Relaxed structures: Ba2N2At

In Ba2N2At, one Ba atom in 12 was replaced by Ca, La or Eu. All runs used one cell of 30 atoms, in which the atoms and the lattice relaxed.

Ba2N2At (P-1), relaxed in PBEsol:
{"group": "P-1", "cell": {"a": 4.408, "b": 7.33, "c": 8.717, "alpha": 80.24, "beta": 75.37, "gamma": 89.96}, "sites": [["At", "2i", 0.2886, 0.75, 0], ["Ba", "2i", 0.045, 0.3465, 0.3174], ["Ba", "2i", 0.3625, 0.1535, 0.6826], ["N", "2i", 0.1316, 0.9758, 0.4596], ["N", "2i", 0.4091, 0.4758, 0.4594]]}

Ca substituting for Ba in Ba2N2At (P-1), 1 in 12, relaxed in PBEsol:
30
Lattice="1.2139 4.3743 -7.1577 -8.3829 -2.1856 0.0357 -1.2284 8.795 7.1835" pbc="T T T"
Ca -4.41 3.111 -5.98
Ba -1.856 5.276 -4.649
N -3.266 2.781 -3.848
N -3.224 7.19 -3.709
N -4.016 3.769 -3.497
Ba -5.326 1.284 -2.461
Ba -5.347 5.669 -2.471
At 0.255 5.637 -1.76
At 0.282 10.037 -1.766
At -8.039 -0.908 -1.703
Ba -2.536 3.443 -1.123
Ba -2.502 7.893 -1.066
N -3.852 5.96 -0.165
N -3.874 1.515 -0.125
N -3.904 10.477 -0.081
N -4.588 4.973 0.187
N -4.599 0.52 0.252
N -4.622 9.475 0.276
Ba -5.938 3.056 1.143
Ba -5.927 7.503 1.164
At -0.307 3.081 1.753
At -8.689 5.331 1.845
At -8.529 9.887 1.791
Ba -3.083 5.277 2.487
Ba -3.052 9.689 2.523
N -4.418 7.204 3.449
N -5.192 3.791 3.794
N -5.165 8.182 3.801
Ba -6.541 5.721 4.747
Ba -3.695 7.933 6.116

La substituting for Ba in Ba2N2At (P-1), 1 in 12, relaxed in PBEsol:
30
Lattice="1.2334 4.3703 -7.1301 -8.4343 -2.1994 0.0398 -1.2179 8.767 7.1489" pbc="T T T"
La -4.523 3.096 -5.973
Ba -1.846 5.258 -4.637
N -3.229 2.773 -3.849
N -3.208 7.179 -3.691
N -4.06 3.738 -3.52
Ba -5.343 1.274 -2.432
Ba -5.359 5.647 -2.449
At 0.271 5.629 -1.751
At 0.308 10.013 -1.765
At -8.071 -0.929 -1.685
Ba -2.552 3.445 -1.147
Ba -2.507 7.895 -1.048
N -3.841 5.94 -0.166
N -3.86 1.521 -0.13
N -3.878 10.441 -0.074
N -4.597 4.961 0.183
N -4.617 0.53 0.253
N -4.686 9.483 0.294
Ba -5.946 3.049 1.14
Ba -5.953 7.478 1.161
At -8.686 0.847 1.782
At -8.715 5.284 1.84
At -8.616 9.771 1.819
Ba -3.076 5.255 2.466
Ba -3.042 9.644 2.485
N -4.424 7.166 3.429
N -5.208 3.775 3.784
N -5.184 8.132 3.789
Ba -6.566 5.687 4.726
Ba -3.7 7.888 6.086

Eu substituting for Ba in Ba2N2At (P-1), 1 in 12, spin-polarized, relaxed in PBEsol:
30
Lattice="1.2193 4.382 -7.1529 -8.386 -2.2008 0.0345 -1.2117 8.794 7.1724" pbc="T T T"
Eu -4.44 3.095 -6.008
Ba -1.841 5.279 -4.635
N -3.244 2.774 -3.85
N -3.2 7.203 -3.708
N -4.013 3.761 -3.513
Ba -5.322 1.278 -2.471
Ba -5.333 5.665 -2.466
At 0.266 5.643 -1.754
At 0.297 10.04 -1.77
At -8.033 -0.926 -1.693
Ba -2.533 3.457 -1.128
Ba -2.498 7.902 -1.066
N -3.831 5.96 -0.172
N -3.86 1.516 -0.13
N -3.908 10.503 -0.075
N -4.577 4.973 0.182
N -4.583 0.52 0.254
N -4.642 9.507 0.292
Ba -5.922 3.059 1.144
Ba -5.911 7.497 1.161
At -8.646 0.852 1.779
At -8.674 5.314 1.836
At -8.549 9.837 1.797
Ba -3.063 5.271 2.472
Ba -3.038 9.676 2.512
N -4.404 7.185 3.442
N -5.185 3.788 3.79
N -5.153 8.164 3.795
Ba -6.538 5.71 4.731
Ba -3.682 7.924 6.099
